Relaxed surfaces of RhSiTe (Pbca)

Miller indices refer to the conventional cell with roughly a = 6.3 Å, b = 6.3 Å, c = 11.6 Å. A slab's termination, or an adsorbate's site, needn't be the most stable one. Unless it was free, the lattice is the bulk crystal's, which may come from another functional.

A (001) slab with CO added as an adsorbate (CORh8Si8Te8), relaxed in RPBE with the first 14 atoms held:
26
Lattice="6.3472 0 0 0 6.3651 0 0 0 24.208" pbc="T T F"
Te 0.61 3.158 5.802
Te 2.563 6.341 5.802
Rh 3.23 2.373 6.765
Rh 6.29 5.556 6.765
Si 5.409 1.473 7.139
Si 4.112 4.655 7.139
Si 2.198 1.732 8.727
Si 0.976 4.914 8.727
Rh 0.067 0.754 9.189
Rh 3.106 3.937 9.189
Te 3.891 0.058 9.955
Te 5.63 3.24 9.955
Te 0.717 0.058 11.753
Te 2.456 3.24 11.753
Rh 3.228 0.744 12.513
Rh 6.28 3.953 12.507
Si 5.352 1.74 12.955
Si 4.145 4.909 13.011
Si 2.227 1.562 14.538
Si 0.867 4.718 14.57
Rh 0.033 2.432 14.906
Rh 3.051 5.704 15.076
Te 5.653 0.053 15.821
Te 3.881 3.191 15.778
C 2.56 6.03 16.904
O 2.369 6.17 18.035

A (001) slab with CO added as an adsorbate (CORh8Si8Te8), relaxed in RPBE with the first 14 atoms held:
26
Lattice="6.3472 0 0 0 6.3651 0 0 0 24.208" pbc="T T F"
Te 0.61 3.158 5.802
Te 2.563 6.341 5.802
Rh 3.23 2.373 6.765
Rh 6.29 5.556 6.765
Si 5.409 1.473 7.139
Si 4.112 4.655 7.139
Si 2.198 1.732 8.727
Si 0.976 4.914 8.727
Rh 0.067 0.754 9.189
Rh 3.106 3.937 9.189
Te 3.891 0.058 9.955
Te 5.63 3.24 9.955
Te 0.717 0.058 11.753
Te 2.456 3.24 11.753
Rh 3.237 0.755 12.515
Rh 6.284 3.938 12.516
Si 5.371 1.731 12.983
Si 4.151 4.915 12.983
Si 2.239 1.465 14.571
Si 0.934 4.648 14.572
Rh 0.06 2.367 14.94
Rh 3.113 5.549 14.94
Te 3.792 3.155 15.895
Te 5.735 6.338 15.903
C 0.784 6.272 20.257
O 0.656 0.984 20.607
